Relaxed structures: amorphous Si75P10B9La6 oxide

A learned potential made each cell by melting and quenching, and DFT then relaxed it at 0 K.

A cell of the glass, with its volume free (B3La2O65P3Si25), relaxed in r2SCAN+rVV10:
98
Lattice="11.5388 0 0 0 11.5388 0 0 0 11.5388" pbc="T T T"
O 2.205 7.823 0.581
O 4.334 8.895 0.749
O 4.536 11.534 0.651
O 11.101 5.882 0.962
O 0.024 1.464 1.22
B 3.144 8.467 1.342
O 8.723 3.747 1.556
O 2.572 1.168 1.745
Si 4.08 0.703 2.026
Si 1.08 1.105 2.34
O 5 1.983 2.341
Si 11.478 5.738 2.499
O 2.8 8.888 2.576
O 1.383 5.073 2.776
P 8.944 4.22 2.908
O 0.795 11.128 2.88
O 5.996 4.326 3.154
O 10.381 4.745 3.237
O 4.161 11.128 3.226
B 6.674 5.494 3.322
O 8.051 5.475 3.291
O 11.421 7.155 3.282
Si 4.964 3.141 3.474
O 6.084 6.705 3.538
O 1.049 2.104 3.617
O 3.476 3.746 3.585
O 3.477 6.39 3.63
Si 2.579 5.052 3.845
Si 3.482 9.758 3.759
O 8.713 3.14 4.037
Si 4.743 7.074 4.373
Si 0.769 10.604 4.417
O 4.537 8.733 4.467
O 11.272 9.401 4.617
Si 11.323 7.801 4.762
O 2.297 10.127 4.807
O 5.33 2.442 4.867
Si 0.651 1.902 5.173
O 0.336 0.309 5.348
O 10.965 2.883 5.438
O 2.016 5.013 5.379
Si 9.407 3.237 5.533
O 10.051 7.22 5.556
O 1.134 7.44 5.65
O 6.464 0.263 5.8
O 4.833 6.661 5.908
O 9.184 4.742 5.976
Si 5.461 1.478 6.129
O 1.858 2.294 6.171
Si 1.332 6.024 6.431
O 8.74 2.178 6.549
O 4.014 0.826 6.595
O 6.782 9.259 6.595
Si 9.882 6.028 6.669
Si 7.209 10.773 6.839
O 8.795 11.13 6.874
O 11.445 5.567 7.009
Si 2.764 1.614 7.31
La 4.907 8.363 7.254
O 5.918 2.444 7.367
Si 9.325 1.003 7.5
O 10.926 1.184 7.64
O 2.403 6.251 7.698
O 8.973 6.435 7.878
O 1.885 0.613 8.226
O 3.444 2.764 8.251
O 6.55 11.201 8.274
Si 5.014 2.736 8.676
O 5.625 6.665 8.701
Si 0.361 0.574 8.798
O 8.763 1.083 9.004
O 11.448 10.566 8.975
O 5.392 4.201 9.271
P 2.218 6.327 9.261
O 2.298 7.9 9.485
O 9.425 8.715 9.58
Si 6.074 0.089 9.739
O 5.278 1.512 9.712
O 1.058 5.691 9.837
P 5.172 5.669 9.762
O 3.578 5.774 9.864
La 8.324 6.764 9.923
O 0.225 1.467 10.14
Si 10.522 9.736 10.058
O 5.099 10.328 10.062
Si 8.802 0.61 10.56
O 9.736 5.304 10.661
O 7.255 0.187 10.842
Si 1.714 8.703 10.843
O 0.15 8.95 10.915
O 2.578 10.101 10.856
O 9.774 10.904 10.917
O 5.883 5.897 11.034
O 9.415 1.861 11.349
Si 11.007 2.177 11.418
Si 4.135 10.222 11.356
O 11.336 3.732 11.519
B 10.7 4.963 11.506

A cell of the glass, with its volume free (B3La2O65P3Si25), relaxed in r2SCAN+rVV10:
98
Lattice="11.4183 0 0 0 11.4183 0 0 0 11.4183" pbc="T T T"
O 8.192 10.35 0.007
Si 11.122 8.086 0.613
O 4.935 5.259 0.793
O 11.145 6.497 0.776
Si 4.28 6.745 1.002
B 2.086 0.853 1.287
Si 4.906 1.197 1.314
O 1.042 8.699 1.331
O 9.817 8.739 1.372
Si 9.063 10.155 1.378
O 10.073 11.406 1.403
La 9.963 4.798 1.528
O 5.388 2.707 1.668
O 3.368 0.993 1.769
O 2.864 6.78 1.787
O 10.562 2.624 1.872
O 5.359 7.603 1.869
Si 5.202 4.257 2.046
O 5.744 0.066 2.109
O 1.074 0.818 2.182
Si 10.884 1.112 2.27
Si 1.95 7.969 2.456
O 7.968 10.141 2.581
O 3.859 4.518 2.922
O 6.542 4.717 2.908
Si 6.57 10.631 3.203
O 2.84 9.013 3.253
Si 5.611 7.75 3.448
O 0.913 7.173 3.459
O 10.474 0.707 3.799
O 7.075 7.151 3.836
O 5.67 9.358 3.77
O 8.91 5.336 3.965
Si 7.296 5.574 4.089
O 4.588 6.754 4.275
O 11.327 4.913 4.364
Si 3.849 5.275 4.353
O 6.763 0.17 4.467
O 9.525 2.965 4.597
Si 0.917 6.15 4.682
O 2.374 5.513 4.945
Si 9.89 4.467 4.98
Si 10.06 1.512 5.116
La 3.226 10.324 5.051
O 4.593 4.149 5.222
O 1.574 0.246 5.607
O 6.774 2.541 5.603
O 6.924 5.094 5.582
Si 7.241 1.007 5.753
O 8.826 0.843 5.902
Si 5.957 3.853 6.036
O 0.354 6.901 6.021
O 4.356 0.937 6.109
B 1.197 1.426 6.087
O 11.268 1.796 6.126
O 2.678 8.113 6.496
O 2.037 2.404 6.6
O 9.795 4.696 6.565
O 4.785 10.054 6.872
P 5.041 0.095 7.138
O 6.588 0.393 7.115
Si 1.184 7.646 7.177
O 4.347 5.876 7.321
O 5.412 3.787 7.554
Si 3.456 7.158 7.673
B 4.293 4.551 7.764
O 0.389 8.806 7.939
Si 1.851 3.165 8.005
O 0.522 4.122 8.017
Si 10.331 4.185 8.011
O 1.974 6.672 8.235
O 3.161 4.052 8.32
O 9.704 2.728 8.435
O 4.613 0.469 8.611
O 4.285 8.127 8.629
O 9.167 10.373 9.046
O 1.686 2.038 9.148
O 9.797 5.229 9.167
O 7.319 4.658 9.329
O 0.64 10.997 9.361
Si 0.657 9.386 9.455
O 6.72 10.81 9.61
O 2.158 8.981 9.907
Si 9.543 2.187 9.96
Si 3.715 8.663 10.043
P 8.219 10.944 9.984
Si 5.228 11.301 10.009
Si 0.934 0.983 10.088
P 8.524 4.908 10.106
O 8.368 1.092 10.177
O 10.936 1.637 10.529
O 11.088 8.693 10.516
O 4.446 10.007 10.536
O 9.104 3.515 10.832
O 4.053 7.446 11.017
O 5.171 1.012 11.145
O 8.55 5.799 11.318
O 1.897 0.751 11.359

A cell of the glass, with its volume free (B3La2O65P3Si25), relaxed in r2SCAN+rVV10:
98
Lattice="11.0808 0 0 0 11.0808 0 0 0 11.0808" pbc="T T T"
O 1.01 7.389 0.056
O 3.102 8.735 0.061
Si 4.141 9.919 0.063
O 0.4 10.133 0.19
Si 2.608 7.218 0.34
Si 7.329 6.065 0.407
O 9.665 8.355 0.566
O 7.481 9.902 0.654
O 10.315 3.939 0.83
O 11.039 1.504 1.438
Si 8.769 9.308 1.532
O 4.67 10.139 1.546
Si 0.049 10.966 1.578
O 8.428 2.238 1.684
Si 9.996 2.703 1.828
O 2.824 6.712 1.84
O 7.556 6.033 1.998
O 9.589 10.585 1.981
O 4.101 1.621 2.072
O 3.542 4.193 2.151
Si 4.857 0.277 2.569
O 6.449 0.609 2.641
O 6.092 3.199 2.641
O 1.053 10.441 2.709
Si 7.227 2.026 2.763
Si 4.456 3.04 2.786
O 8.118 8.517 2.753
Si 2.932 5.512 2.943
Si 7.802 6.977 3.302
O 10.135 3.229 3.375
O 1.596 5.265 3.757
O 4.184 5.858 3.926
O 4.196 10.904 3.947
O 0.608 8.084 3.995
O 6.413 7.229 4.091
O 7.96 2.007 4.218
Si 0.667 9.685 4.155
O 8.988 6.656 4.292
O 4.118 2.865 4.373
O 4.076 8.35 4.616
Si 9.272 2.821 4.695
Si 4.945 6.993 4.747
O 10.392 10.277 4.718
Si 3.569 9.825 4.96
La 0.106 6.287 5.127
O 2 10.008 5.076
O 6.49 10.69 5.422
O 8.73 4.115 5.539
La 8.499 9.252 5.477
O 10.226 1.995 5.678
O 6.081 3.8 5.816
Si 4.714 2.953 5.852
O 5.096 6.512 6.273
O 5.106 1.469 6.431
O 4.2 10.26 6.432
P 5.528 11.067 6.478
Si 7.465 4.113 6.591
O 3.594 3.509 6.875
O 10.073 8.002 6.855
O 7.004 8.172 7.02
Si 10.952 2.111 7.097
O 1.103 1.08 7.182
O 8.691 10.682 7.25
O 0.335 3.685 7.29
O 7.355 5.535 7.312
Si 6.295 6.811 7.354
O 0.548 9.862 7.405
O 1.267 7.383 7.499
O 7.712 2.891 7.631
P 0.172 8.369 7.732
B 1.312 10.938 7.757
O 6.044 10.843 7.918
O 10.028 1.835 8.392
Si 7.633 10.692 8.381
Si 3.318 3.447 8.473
B 0.655 4.21 8.545
O 2.259 10.793 8.731
O 5.556 6.674 8.821
O 3.222 1.916 8.943
Si 8.523 2.211 8.855
O 1.953 4.203 8.927
O 4.538 4.21 9.199
O 10.755 8.505 9.228
O 7.724 9.335 9.349
B 3.052 0.644 9.354
O 7.793 0.876 9.398
O 10.76 4.702 9.373
Si 4.869 5.646 9.862
O 8.627 3.245 10.068
O 5.47 9.407 10.297
O 3.496 6.274 10.449
O 3.71 0.221 10.476
Si 9.65 4.409 10.509
P 6.912 9.056 10.592
O 8.697 5.698 10.731
Si 11.064 8.602 10.821
O 5.978 5.325 11.036
O 7.022 7.623 11.036

A cell of the glass, with its volume free (B2La2O66P4Si25), relaxed in r2SCAN+rVV10:
99
Lattice="11.1784 0 0 0 11.1784 0 0 0 11.1784" pbc="T T T"
O 5.518 7 0.099
O 7.886 8.037 0.184
Si 6.069 1.084 0.548
La 2.268 5.517 0.461
Si 9.277 8.817 0.55
O 9.1 3.254 0.666
O 10.439 7.615 0.739
O 5.385 2.495 1.02
Si 6.68 7.525 1.139
O 10.601 5.241 1.346
O 4.349 4.734 1.411
O 2.013 9.146 1.492
O 6.127 0.101 1.81
Si 9.892 3.868 1.907
O 9.13 9.664 1.869
P 5.069 3.599 2.024
P 10.819 6.699 1.952
O 7.207 6.328 2.102
O 6.185 8.68 2.145
O 1.127 6.715 2.157
O 10.972 2.88 2.553
O 6.413 3.97 2.683
Si 2.858 8.836 2.802
O 4.03 9.935 2.77
Si 5.634 10.062 2.774
O 3.506 7.308 2.946
O 8.866 4.377 3.024
O 4.276 2.978 3.219
Si 7.468 5.148 3.152
O 10.012 7.057 3.156
O 0.022 0.291 3.339
Si 11.141 1.795 3.784
La 10.189 9.519 3.829
O 1.956 9.06 4.169
O 5.992 10.392 4.318
Si 3.511 6.564 4.407
O 4.51 5.287 4.455
O 1.328 2.22 4.575
Si 4.432 3.677 4.723
O 7.324 5.5 4.712
O 9.886 2.007 4.804
O 2.057 5.992 4.869
O 8.324 9.234 5.163
B 1.806 3.123 5.437
O 5.752 3.141 5.439
O 3.854 7.768 5.448
O 3.167 3.253 5.589
Si 2.827 9.044 5.588
O 3.701 10.38 5.67
Si 5.32 10.487 5.802
O 9.331 4.257 6.039
Si 8.176 5.389 6.102
Si 9.39 2.641 6.188
O 1.022 3.996 6.166
Si 1.597 5.504 6.356
O 8.752 6.838 6.405
O 10.399 8.776 6.448
O 5.682 0.718 6.48
O 7.902 2.081 6.482
Si 8.764 8.456 6.462
Si 6.302 2.176 6.628
O 1.796 8.82 6.79
O 5.763 9.288 6.792
O 0.484 6.497 6.946
O 7.238 4.959 7.349
O 2.912 5.627 7.328
Si 0.438 8.08 7.262
O 10.331 2.14 7.405
O 8.023 8.834 7.889
O 5.965 2.857 8.077
Si 6.424 8.824 8.18
B 3.299 4.988 8.455
O 11.014 10.991 8.49
O 3 3.639 8.615
Si 6.95 4.036 8.64
O 5.864 7.37 8.64
O 3.775 10.813 8.578
Si 10.892 1.407 8.714
O 0.14 8.347 8.806
O 1.189 2.029 9.058
O 8.218 3.327 9.338
O 5.986 9.833 9.414
O 3.959 5.672 9.466
Si 11.135 9.77 9.56
P 1.884 3.268 9.691
P 4.596 10.528 9.744
O 1.004 4.508 9.77
O 6.364 5.004 9.787
Si 5.433 6.328 9.798
O 9.958 1.584 10.021
O 1.3 10.022 10.408
O 9.798 9.664 10.454
O 5.061 0.596 10.56
Si 8.68 2.383 10.565
O 2.375 7.511 10.649
O 3.912 9.64 10.839
O 2.508 3.012 11.026
O 7.499 1.387 11.065
Si 2.377 9.028 11.084

A cell of the glass, with its volume free (B4La2O69P4Si25), relaxed in r2SCAN+rVV10:
104
Lattice="11.3383 0 0 0 11.3383 0 0 0 11.3383" pbc="T T T"
O 7.28 2.384 0.024
O 2.304 2.071 0.211
Si 10.41 0.431 0.259
Si 6.155 3.491 0.259
O 8.455 8.821 0.338
O 9.578 5.284 0.423
Si 7.578 0.928 0.663
O 4.788 2.756 0.736
La 7.917 6.745 0.709
Si 10.977 4.843 1.022
O 9.126 0.941 1.095
Si 1.346 10.153 1.282
O 0.087 11.144 1.341
O 6.489 4.566 1.448
O 0.424 6.138 1.641
O 0.808 8.708 1.757
O 6.581 0.709 1.902
O 10.79 3.76 2.242
O 2.526 10.707 2.222
Si 0.072 7.465 2.456
O 9.736 7.568 2.526
O 4.967 9.665 2.596
B 5.778 1.454 2.711
O 4.542 0.972 3.036
Si 6.515 4.24 3.056
O 7.163 8.014 3.146
Si 3.879 10.826 3.066
O 6.234 2.664 3.194
O 8.007 4.771 3.452
Si 6.04 9.118 3.69
O 8.812 0.396 3.763
Si 11.084 3.659 3.808
Si 8.717 7.937 3.762
O 5.431 5.132 3.851
O 0.493 7.336 3.992
O 6.94 10.394 4.142
B 8.292 10.521 4.08
O 1.273 4.008 4.172
O 10.689 2.183 4.339
B 8.952 5.349 4.258
O 9.096 9.41 4.282
O 10.112 4.741 4.597
O 3.491 10.535 4.607
O 8.776 6.64 4.741
Si 9.378 1.428 4.849
O 5.193 8.602 4.956
O 8.257 2.613 5.164
O 2.616 8.114 5.254
Si 5.022 4.935 5.43
Si 1.191 7.386 5.443
O 3.522 4.385 5.53
Si 3.77 9.217 5.497
Si 1.915 4.383 5.629
O 6.073 3.691 5.81
O 1.388 5.88 6.006
O 9.588 0.474 6.112
O 5.291 6.276 6.239
P 7.333 3.009 6.366
O 0.177 8.179 6.417
O 1.357 3.279 6.651
O 6.843 1.612 6.823
O 8.304 8.089 6.976
O 3.815 9.646 7.043
O 4.026 1.7 7.147
O 6.94 10.221 7.11
O 8.039 3.865 7.335
B 5.073 6.793 7.565
Si 10.032 0.363 7.669
Si 7.026 0.355 7.836
P 7.274 8.811 7.759
O 10.946 1.647 7.922
La 9.496 6.033 7.891
O 3.736 7.199 7.873
O 5.976 8.039 7.905
O 10.799 10.303 7.88
Si 0.437 3.057 7.972
Si 0.12 8.797 7.958
O 10.828 4.311 8.182
Si 3.291 8.687 8.269
O 8.54 0.473 8.43
O 1.689 8.885 8.407
P 4.231 1.178 8.479
O 5.465 5.72 8.463
O 5.652 0.452 8.726
O 10.61 7.776 8.832
O 3.126 0.171 9.002
O 1.467 2.847 9.215
O 7.813 9.213 9.175
O 7.738 6.033 9.558
O 4.243 2.225 9.655
O 3.938 9.204 9.695
P 6.237 5.772 9.76
O 6.067 4.278 10.211
Si 3.296 10.53 10.341
Si 8.411 9.919 10.547
O 9.88 10.673 10.505
Si 1.029 2.698 10.749
O 11.126 1.671 10.869
O 5.776 6.671 10.87
O 7.335 11.097 10.916
O 1.925 10.142 11.098
Si 3.838 1.795 11.194
O 4.153 0.19 11.334
O 0.661 4.143 11.33

A cell of the glass, with its volume free (B3La2O65P3Si25), relaxed in r2SCAN+rVV10:
98
Lattice="11.3404 0 0 0 11.3404 0 0 0 11.3404" pbc="T T T"
O 1.054 5.29 0.236
B 5.771 7.111 0.183
O 0.754 7.846 0.323
Si 1.864 6.687 0.437
O 9.503 6.916 0.549
O 0.83 1.071 0.832
O 4.085 2.135 0.765
Si 10.636 7.891 1.083
O 10.198 9.471 1.09
O 9.141 3.796 1.236
O 6.327 6.529 1.327
O 6.664 1.932 1.543
Si 5.178 2.537 1.854
O 2.602 6.701 1.872
O 8.445 11.263 1.873
O 5.207 4.153 1.966
Si 9.722 10.365 2.333
Si 0.469 1.25 2.375
Si 7.663 1.144 2.54
O 11.077 2.74 2.483
P 9.657 3.327 2.544
Si 5.815 5.546 2.532
O 10.98 7.534 2.671
O 10.835 0.086 2.841
O 4.777 10.63 2.923
O 8.739 2.231 3.158
O 1.805 1.192 3.329
O 4.767 1.838 3.279
O 7.105 5.091 3.383
O 4.724 6.367 3.371
Si 3.102 6.571 3.388
O 9.696 4.485 3.567
O 9.447 9.428 3.63
P 5.24 0.396 3.744
O 6.809 0.593 3.817
Si 10.058 7.952 3.932
O 8.762 6.972 4.018
O 2.502 5.222 4.069
Si 8.47 5.416 4.168
O 2.705 7.843 4.302
P 1.73 1.683 4.838
O 2.871 2.748 4.883
O 0.38 2.137 5.143
O 4.871 0.344 5.247
Si 2.841 4.302 5.346
O 10.857 7.758 5.304
O 8.368 5.009 5.696
O 2.305 0.571 5.767
Si 2.94 8.105 5.897
O 4.297 4.632 5.975
O 3.34 9.635 6.145
O 4.219 7.217 6.305
Si 3.698 11.178 6.266
O 1.716 4.454 6.457
O 9.006 9.735 6.709
O 1.654 7.624 6.764
Si 0.063 7.992 6.817
Si 4.727 5.855 6.96
O 6.351 5.916 7.044
B 10.174 10.317 7.01
Si 7.658 4.929 7.122
O 10.32 0.323 7.189
O 11.338 9.567 7.167
O 10.63 4.852 7.361
O 7.282 3.426 7.45
Si 0.669 4.057 7.593
O 4.289 0.23 7.698
O 0.38 2.491 7.785
La 7.763 8.245 7.773
O 10.486 7.179 7.904
O 8.559 5.754 8.237
Si 10.611 1.419 8.293
B 10.104 5.81 8.258
O 4.09 5.608 8.405
O 6.802 1.093 8.486
O 5.584 8.506 8.538
O 9.234 2.16 8.667
Si 7.65 2.47 8.75
Si 5.309 0.62 8.922
O 1.334 4.588 9.001
O 4.689 1.964 9.555
O 11.272 0.79 9.664
O 10.381 5.449 9.705
O 7.665 9.136 9.806
Si 6.046 9.226 9.904
O 7.371 3.364 10.047
Si 4.069 5.675 9.997
O 5.414 10.743 9.98
O 2.224 2.052 10.243
Si 0.346 4.641 10.286
O 5.563 6.148 10.523
Si 3.682 2.601 10.607
O 3.772 4.21 10.584
O 3.011 6.736 10.621
Si 0.717 1.738 10.704
O 11.251 3.155 10.76
La 8.235 5.264 10.946
O 5.625 8.418 11.314
